Relaxed structures: Fm-3m LiCl(100) on F-43m GaP(110)

10 cells of LiCl(100) on 6 of GaP(110), with [021] along [001]; the film is strained by +1.4% and −4.4% in the plane and +1.2% along its normal. The learned potential PET-MAD placed the film on the substrate, for up to three pairs of terminations. DFT then relaxed up to 6 Å on each side of the interface, with the rest of the substrate held and the rest of the film rigid, and the same atoms of each slab alone.

The interface (80 Cl, 60 Ga, 80 Li and 60 P atoms), relaxed in r2SCAN+rVV10:
280
Lattice="0 10.8689 0 -11.5282 0 0 0 0 53.76" pbc="T T F"
P -7.692 1.202 7.444
P -3.849 1.202 7.444
P -0.006 1.202 7.444
P -7.692 6.637 7.444
P -3.849 6.637 7.444
P -0.006 6.637 7.444
Ga -9.613 2.338 8.044
Ga -5.77 2.338 8.044
Ga -1.927 2.338 8.044
Ga -9.613 7.773 8.044
Ga -5.77 7.773 8.044
Ga -1.927 7.773 8.044
Ga -7.686 0.001 9.493
Ga -3.843 0.001 9.493
Ga -0.001 0.001 9.493
Ga -7.686 5.435 9.493
Ga -3.843 5.435 9.493
Ga -0.001 5.435 9.493
P -9.609 4.078 9.579
P -5.766 4.078 9.579
P -1.923 4.078 9.579
P -9.609 9.512 9.579
P -5.766 9.512 9.579
P -1.923 9.512 9.579
P -7.686 1.336 11.471
P -3.843 1.336 11.471
P -0.001 1.336 11.471
Ga -9.606 2.704 11.508
Ga -5.763 2.704 11.508
Ga -1.92 2.704 11.508
P -7.686 6.77 11.471
P -3.843 6.77 11.471
P -0.001 6.77 11.471
Ga -9.606 8.138 11.508
Ga -5.763 8.138 11.508
Ga -1.92 8.138 11.508
Ga -7.685 0 13.407
Ga -3.843 0 13.407
Ga 0 0 13.407
P -9.607 4.076 13.407
P -5.764 4.076 13.407
P -1.921 4.076 13.407
Ga -7.685 5.434 13.407
Ga -3.843 5.434 13.407
Ga 0 5.434 13.407
P -9.607 9.51 13.407
P -5.764 9.51 13.407
P -1.921 9.51 13.407
P -7.685 1.359 15.328
P -3.843 1.359 15.328
P 0 1.359 15.328
Ga -9.607 2.717 15.328
Ga -5.764 2.717 15.328
Ga -1.921 2.717 15.328
P -7.685 6.793 15.328
P -3.843 6.793 15.328
P 0 6.793 15.328
Ga -9.607 8.152 15.328
Ga -5.764 8.152 15.328
Ga -1.921 8.152 15.328
Ga -7.685 0 17.25
Ga -3.843 0 17.25
Ga 0 0 17.25
P -9.607 4.076 17.25
P -5.764 4.076 17.25
P -1.921 4.076 17.25
Ga -7.685 5.434 17.25
Ga -3.843 5.434 17.25
Ga 0 5.434 17.25
P -9.607 9.51 17.25
P -5.764 9.51 17.25
P -1.921 9.51 17.25
P -7.685 1.359 19.171
P -3.843 1.359 19.171
P 0 1.359 19.171
Ga -9.607 2.717 19.171
Ga -5.764 2.717 19.171
Ga -1.921 2.717 19.171
P -7.685 6.793 19.171
P -3.843 6.793 19.171
P 0 6.793 19.171
Ga -9.607 8.152 19.171
Ga -5.764 8.152 19.171
Ga -1.921 8.152 19.171
Ga -11.527 0.011 21.114
Ga -7.687 0 21.095
P -9.608 4.05 21.104
P -5.764 4.05 21.107
P -1.925 4.048 21.107
Ga -7.685 5.414 21.062
Ga -3.845 5.416 21.071
Ga -0.004 5.412 21.065
P -9.611 9.509 21.097
P -5.764 9.507 21.101
P -1.916 9.503 21.108
Ga -3.84 10.863 21.081
P -7.69 6.843 22.948
P -7.685 1.336 23.037
P -3.837 1.357 23.029
P -3.859 6.82 22.979
P -0.002 6.812 22.972
P -11.521 1.348 23.079
Ga -9.594 2.71 23.073
Ga -5.776 2.696 23.064
Ga -1.903 2.717 23.082
Ga -9.619 8.181 23.053
Ga -5.774 8.2 23.083
Ga -1.927 8.156 23.062
Ga -11.517 5.085 24.497
Ga -7.702 5.122 24.457
Ga -3.806 5.114 24.526
Ga -3.875 10.48 24.57
Ga -11.52 10.611 24.814
Ga -7.702 10.651 24.806
P -5.77 3.995 25.045
P -1.908 3.947 25.107
P -9.589 3.959 25.086
P -9.6 9.329 25.062
P -5.78 9.336 25.144
P -1.937 9.346 25.086
Cl -7.935 1.091 26.827
Cl -0.052 0.535 27.193
Li -6.995 3.322 27.253
Li -1.969 8.597 27.606
Li -9.824 9.64 27.659
Cl -3.103 6.56 28.024
Cl -6.528 5.55 28.199
Li -5.349 7.74 28.213
Cl -11.233 7.783 28.199
Li -6.269 0.046 28.292
Li -11.196 2.581 28.283
Cl -7.63 8.814 28.32
Cl -3.973 9.958 28.263
Cl -5.178 2.303 28.376
Cl -10.017 4.557 28.377
Li -3.067 1.303 28.522
Cl -1.88 3.365 28.478
Li -4.164 4.474 28.478
Li -0.737 5.578 28.494
Li -8.76 6.609 28.471
Cl -6.484 0.143 30.808
Cl -11.06 2.249 30.79
Li -9.89 4.462 30.822
Li -6.519 5.539 30.788
Cl -5.306 7.743 30.804
Li -11.123 7.808 30.758
Li -7.653 8.849 30.805
Li -4.101 9.881 30.823
Cl -9.935 9.973 30.785
Cl -2.959 1.196 30.923
Li -5.395 2.347 30.868
Cl -7.653 3.364 30.888
Li -1.86 3.406 30.913
Cl -4.184 4.51 30.905
Cl -0.742 5.599 30.912
Cl -8.799 6.679 30.894
Li -3.025 6.705 30.877
Cl -1.84 8.851 30.867
Li -0.663 0.086 31.062
Li -8.761 1.227 31.054
Li -6.473 0.139 33.443
Cl -0.709 0.139 33.443
Cl -8.779 1.226 33.443
Li -3.015 1.226 33.443
Li -11.084 2.313 33.443
Cl -5.32 2.313 33.443
Li -7.626 3.4 33.443
Cl -1.862 3.4 33.443
Cl -9.931 4.487 33.443
Li -4.168 4.487 33.443
Cl -6.473 5.574 33.443
Li -0.709 5.574 33.443
Li -8.779 6.661 33.443
Cl -3.015 6.661 33.443
Cl -11.084 7.747 33.443
Li -5.32 7.747 33.443
Cl -7.626 8.834 33.443
Li -1.862 8.834 33.443
Li -9.931 9.921 33.443
Cl -4.168 9.921 33.443
Cl -6.473 0.139 36.016
Li -0.709 0.139 36.016
Li -8.779 1.226 36.016
Cl -3.015 1.226 36.016
Cl -11.084 2.313 36.016
Li -5.32 2.313 36.016
Cl -7.626 3.4 36.016
Li -1.862 3.4 36.016
Li -9.931 4.487 36.016
Cl -4.168 4.487 36.016
Li -6.473 5.574 36.016
Cl -0.709 5.574 36.016
Cl -8.779 6.661 36.016
Li -3.015 6.661 36.016
Li -11.084 7.747 36.016
Cl -5.32 7.747 36.016
Li -7.626 8.834 36.016
Cl -1.862 8.834 36.016
Cl -9.931 9.921 36.016
Li -4.168 9.921 36.016
Li -6.473 0.139 38.588
Cl -0.709 0.139 38.588
Cl -8.779 1.226 38.588
Li -3.015 1.226 38.588
Li -11.084 2.313 38.588
Cl -5.32 2.313 38.588
Li -7.626 3.4 38.588
Cl -1.862 3.4 38.588
Cl -9.931 4.487 38.588
Li -4.168 4.487 38.588
Cl -6.473 5.574 38.588
Li -0.709 5.574 38.588
Li -8.779 6.661 38.588
Cl -3.015 6.661 38.588
Cl -11.084 7.747 38.588
Li -5.32 7.747 38.588
Cl -7.626 8.834 38.588
Li -1.862 8.834 38.588
Li -9.931 9.921 38.588
Cl -4.168 9.921 38.588
Cl -6.473 0.139 41.161
Li -0.709 0.139 41.161
Li -8.779 1.226 41.161
Cl -3.015 1.226 41.161
Cl -11.084 2.313 41.161
Li -5.32 2.313 41.161
Cl -7.626 3.4 41.161
Li -1.862 3.4 41.161
Li -9.931 4.487 41.161
Cl -4.168 4.487 41.161
Li -6.473 5.574 41.161
Cl -0.709 5.574 41.161
Cl -8.779 6.661 41.161
Li -3.015 6.661 41.161
Li -11.084 7.747 41.161
Cl -5.32 7.747 41.161
Li -7.626 8.834 41.161
Cl -1.862 8.834 41.161
Cl -9.931 9.921 41.161
Li -4.168 9.921 41.161
Cl -0.71 0.138 43.705
Cl -8.779 1.224 43.705
Cl -5.321 2.311 43.705
Cl -1.862 3.398 43.705
Cl -9.932 4.485 43.705
Cl -6.474 5.572 43.705
Cl -3.015 6.659 43.705
Cl -11.085 7.746 43.705
Cl -7.626 8.833 43.705
Cl -4.168 9.919 43.705
Li -6.464 0.14 43.771
Li -3.006 1.227 43.771
Li -11.075 2.314 43.771
Li -7.617 3.4 43.771
Li -4.159 4.487 43.771
Li -0.7 5.574 43.771
Li -8.77 6.661 43.771
Li -5.311 7.748 43.771
Li -1.853 8.835 43.771
Li -9.923 9.922 43.771
Li -0.705 0.138 46.148
Li -8.775 1.225 46.148
Li -5.316 2.312 46.148
Li -1.858 3.398 46.148
Li -9.928 4.485 46.148
Li -6.469 5.572 46.148
Li -3.011 6.659 46.148
Li -11.081 7.746 46.148
Li -7.622 8.833 46.148
Li -4.164 9.92 46.148
Cl -6.47 0.136 46.332
Cl -3.012 1.223 46.332
Cl -11.082 2.31 46.332
Cl -7.623 3.397 46.332
Cl -4.165 4.483 46.332
Cl -0.706 5.57 46.332
Cl -8.776 6.657 46.332
Cl -5.318 7.744 46.332
Cl -1.859 8.831 46.332
Cl -9.929 9.918 46.332

The strained slab of Fm-3m LiCl(100) alone (80 Cl and 80 Li atoms), relaxed in r2SCAN+rVV10:
160
Lattice="0 10.8689 0 -11.5282 0 0 0 0 32" pbc="T T F"
Cl -0.715 0.134 6.967
Cl -8.787 1.223 6.971
Cl -5.325 2.307 6.969
Cl -1.868 3.396 6.971
Cl -9.939 4.483 6.969
Cl -6.48 5.572 6.968
Cl -3.022 6.655 6.967
Cl -11.091 7.744 6.968
Cl -7.632 8.832 6.97
Cl -4.169 9.915 6.968
Li -6.477 0.134 7.165
Li -3.014 1.222 7.165
Li -11.087 2.31 7.163
Li -7.636 3.397 7.164
Li -4.17 4.482 7.165
Li -0.715 5.573 7.162
Li -8.789 6.661 7.163
Li -5.333 7.741 7.164
Li -1.896 8.84 7.159
Li -9.948 9.919 7.161
Li -0.712 0.138 9.521
Li -8.784 1.226 9.518
Li -5.326 2.311 9.515
Li -1.867 3.4 9.521
Li -9.939 4.486 9.517
Li -6.48 5.572 9.52
Li -3.018 6.661 9.512
Li -11.093 7.748 9.511
Li -7.634 8.833 9.52
Li -4.173 9.917 9.523
Cl -6.48 0.136 9.597
Cl -3.021 1.224 9.598
Cl -11.092 2.312 9.599
Cl -7.633 3.398 9.598
Cl -4.176 4.484 9.598
Cl -0.719 5.573 9.598
Cl -8.786 6.658 9.598
Cl -5.326 7.744 9.599
Cl -1.867 8.833 9.597
Cl -9.938 9.92 9.598
Li -6.481 0.138 12.145
Cl -0.717 0.138 12.145
Cl -8.787 1.225 12.145
Li -3.023 1.225 12.145
Li -11.092 2.312 12.145
Cl -5.328 2.312 12.145
Li -7.634 3.399 12.145
Cl -1.87 3.399 12.145
Cl -9.94 4.485 12.145
Li -4.175 4.485 12.145
Cl -6.481 5.572 12.145
Li -0.717 5.572 12.145
Li -8.787 6.659 12.145
Cl -3.023 6.659 12.145
Cl -11.092 7.746 12.145
Li -5.328 7.746 12.145
Cl -7.634 8.833 12.145
Li -1.87 8.833 12.145
Li -9.94 9.92 12.145
Cl -4.175 9.92 12.145
Cl -6.481 0.138 14.717
Li -0.717 0.138 14.717
Li -8.787 1.225 14.717
Cl -3.023 1.225 14.717
Cl -11.092 2.312 14.717
Li -5.328 2.312 14.717
Cl -7.634 3.399 14.717
Li -1.87 3.399 14.717
Li -9.94 4.485 14.717
Cl -4.175 4.485 14.717
Li -6.481 5.572 14.717
Cl -0.717 5.572 14.717
Cl -8.787 6.659 14.717
Li -3.023 6.659 14.717
Li -11.092 7.746 14.717
Cl -5.328 7.746 14.717
Li -7.634 8.833 14.717
Cl -1.87 8.833 14.717
Cl -9.94 9.92 14.717
Li -4.175 9.92 14.717
Li -6.481 0.138 17.29
Cl -0.717 0.138 17.29
Cl -8.787 1.225 17.29
Li -3.023 1.225 17.29
Li -11.092 2.312 17.29
Cl -5.328 2.312 17.29
Li -7.634 3.399 17.29
Cl -1.87 3.399 17.29
Cl -9.94 4.485 17.29
Li -4.175 4.485 17.29
Cl -6.481 5.572 17.29
Li -0.717 5.572 17.29
Li -8.787 6.659 17.29
Cl -3.023 6.659 17.29
Cl -11.092 7.746 17.29
Li -5.328 7.746 17.29
Cl -7.634 8.833 17.29
Li -1.87 8.833 17.29
Li -9.94 9.92 17.29
Cl -4.175 9.92 17.29
Cl -6.481 0.138 19.862
Li -0.717 0.138 19.862
Li -8.787 1.225 19.862
Cl -3.023 1.225 19.862
Cl -11.092 2.312 19.862
Li -5.328 2.312 19.862
Cl -7.634 3.399 19.862
Li -1.87 3.399 19.862
Li -9.94 4.485 19.862
Cl -4.175 4.485 19.862
Li -6.481 5.572 19.862
Cl -0.717 5.572 19.862
Cl -8.787 6.659 19.862
Li -3.023 6.659 19.862
Li -11.092 7.746 19.862
Cl -5.328 7.746 19.862
Li -7.634 8.833 19.862
Cl -1.87 8.833 19.862
Cl -9.94 9.92 19.862
Li -4.175 9.92 19.862
Cl -0.718 0.136 22.406
Cl -8.787 1.223 22.406
Cl -5.329 2.31 22.406
Cl -1.87 3.397 22.406
Cl -9.94 4.484 22.406
Cl -6.482 5.571 22.406
Cl -3.023 6.658 22.406
Cl -11.093 7.744 22.406
Cl -7.634 8.831 22.406
Cl -4.176 9.918 22.406
Li -6.472 0.138 22.472
Li -3.014 1.225 22.472
Li -11.083 2.312 22.472
Li -7.625 3.399 22.472
Li -4.167 4.486 22.472
Li -0.708 5.573 22.472
Li -8.778 6.66 22.472
Li -5.319 7.747 22.472
Li -1.861 8.834 22.472
Li -9.931 9.92 22.472
Li -0.713 0.136 24.849
Li -8.783 1.223 24.849
Li -5.324 2.31 24.849
Li -1.866 3.397 24.849
Li -9.936 4.484 24.849
Li -6.477 5.571 24.849
Li -3.019 6.658 24.849
Li -11.089 7.745 24.849
Li -7.63 8.831 24.849
Li -4.172 9.918 24.849
Cl -6.479 0.134 25.033
Cl -3.02 1.221 25.033
Cl -11.09 2.308 25.033
Cl -7.631 3.395 25.033
Cl -4.173 4.482 25.033
Cl -0.714 5.569 25.033
Cl -8.784 6.656 25.033
Cl -5.326 7.743 25.033
Cl -1.867 8.829 25.033
Cl -9.937 9.916 25.033
